Relaxed surfaces of Ni2SiO4 (Pnma)

Miller indices refer to the conventional cell with roughly a = 10.1 Å, b = 5.9 Å, c = 4.7 Å. A slab's termination, or an adsorbate's site, needn't be the most stable one. Unless it was free, the lattice is the bulk crystal's, which may come from another functional.

A (100) slab with CO added as an adsorbate (CNi16O33Si8, net moment 2 μB), relaxed in r2SCAN with the first 34 atoms held:
58
Lattice="5.8987 0 0 0 9.443 0 0 0 23.6125" pbc="T T F"
Ni 1.475 0.216 6.112
Ni 1.475 4.937 6.112
O 3.103 1.012 6.368
O 5.745 1.012 6.368
O 3.103 5.734 6.368
O 5.745 5.734 6.368
Si 4.424 0.337 7.061
Si 4.424 5.058 7.061
O 4.424 3.464 7.163
O 4.424 8.185 7.163
O 1.475 3.653 7.511
O 1.475 8.374 7.511
Ni 2.982 2.365 8.019
Ni 5.866 2.365 8.019
Ni 2.982 7.087 8.019
Ni 5.866 7.087 8.019
O 4.424 1.05 8.577
O 4.424 5.771 8.577
O 1.475 1.254 8.969
Si 1.475 4.362 9.037
O 1.475 5.976 8.969
Si 1.475 9.084 9.037
O 0.169 3.637 9.708
O 2.78 3.637 9.708
O 0.169 8.358 9.708
O 2.78 8.358 9.708
Ni 4.424 4.682 10.307
Ni 4.424 9.404 10.307
Ni 1.475 2.317 10.809
Ni 1.475 7.038 10.809
O 3.119 1.278 11.415
O 5.729 1.278 11.415
O 3.119 6 11.415
O 5.729 6 11.415
Si 4.424 2.015 12.083
O 4.424 3.628 12.124
Si 4.424 6.718 12.09
O 4.425 8.336 12.16
O 1.472 3.402 12.507
O 1.481 8.125 12.537
Ni 0.02 0 13.097
Ni 2.93 0.003 13.099
Ni 0.025 4.701 13.099
Ni 2.92 4.705 13.093
O 4.428 1.369 13.629
O 4.425 6.003 13.612
O 1.474 1.058 13.92
O 1.474 5.805 13.949
Si 1.478 2.649 14.004
Si 1.478 7.401 14.047
O 0.165 3.322 14.685
O 2.786 3.317 14.687
O 0.163 8.078 14.748
O 2.795 8.08 14.742
Ni 4.429 7.307 15.002
Ni 4.432 2.56 15.121
C 4.464 3.026 16.844
O 4.495 3.295 17.946

A (100) slab with CO added as an adsorbate (CNi16O33Si8, net moment 2 μB), relaxed in HSE06+D4 with the first 34 atoms held:
58
Lattice="5.8987 0 0 0 9.443 0 0 0 23.6125" pbc="T T F"
Ni 1.475 0.216 6.112
Ni 1.475 4.937 6.112
O 3.103 1.012 6.368
O 5.745 1.012 6.368
O 3.103 5.734 6.368
O 5.745 5.734 6.368
Si 4.424 0.337 7.061
Si 4.424 5.058 7.061
O 4.424 3.464 7.163
O 4.424 8.185 7.163
O 1.475 3.653 7.511
O 1.475 8.374 7.511
Ni 2.982 2.365 8.019
Ni 5.866 2.365 8.019
Ni 2.982 7.087 8.019
Ni 5.866 7.087 8.019
O 4.424 1.05 8.577
O 4.424 5.771 8.577
O 1.475 1.254 8.969
Si 1.475 4.362 9.037
O 1.475 5.976 8.969
Si 1.475 9.084 9.037
O 0.169 3.637 9.708
O 2.78 3.637 9.708
O 0.169 8.358 9.708
O 2.78 8.358 9.708
Ni 4.424 4.682 10.307
Ni 4.424 9.404 10.307
Ni 1.475 2.317 10.809
Ni 1.475 7.038 10.809
O 3.119 1.278 11.415
O 5.729 1.278 11.415
O 3.119 6 11.415
O 5.729 6 11.415
Si 4.424 2.011 12.075
O 4.424 3.619 12.122
Si 4.424 6.714 12.081
O 4.425 8.326 12.155
O 1.475 3.4 12.506
O 1.478 8.121 12.535
Ni 2.922 0 13.08
Ni 0.034 4.703 13.082
Ni 2.915 4.706 13.079
Ni 0.027 9.441 13.079
O 4.425 1.346 13.607
O 4.425 5.995 13.596
O 1.474 1.067 13.908
O 1.475 5.812 13.941
Si 1.476 2.655 13.999
Si 1.477 7.404 14.039
O 0.166 3.315 14.688
O 2.782 3.312 14.693
O 0.162 8.073 14.741
O 2.791 8.075 14.74
Ni 4.427 7.298 14.97
Ni 4.428 2.527 15.076
C 4.443 3.259 16.803
O 4.459 3.766 17.802
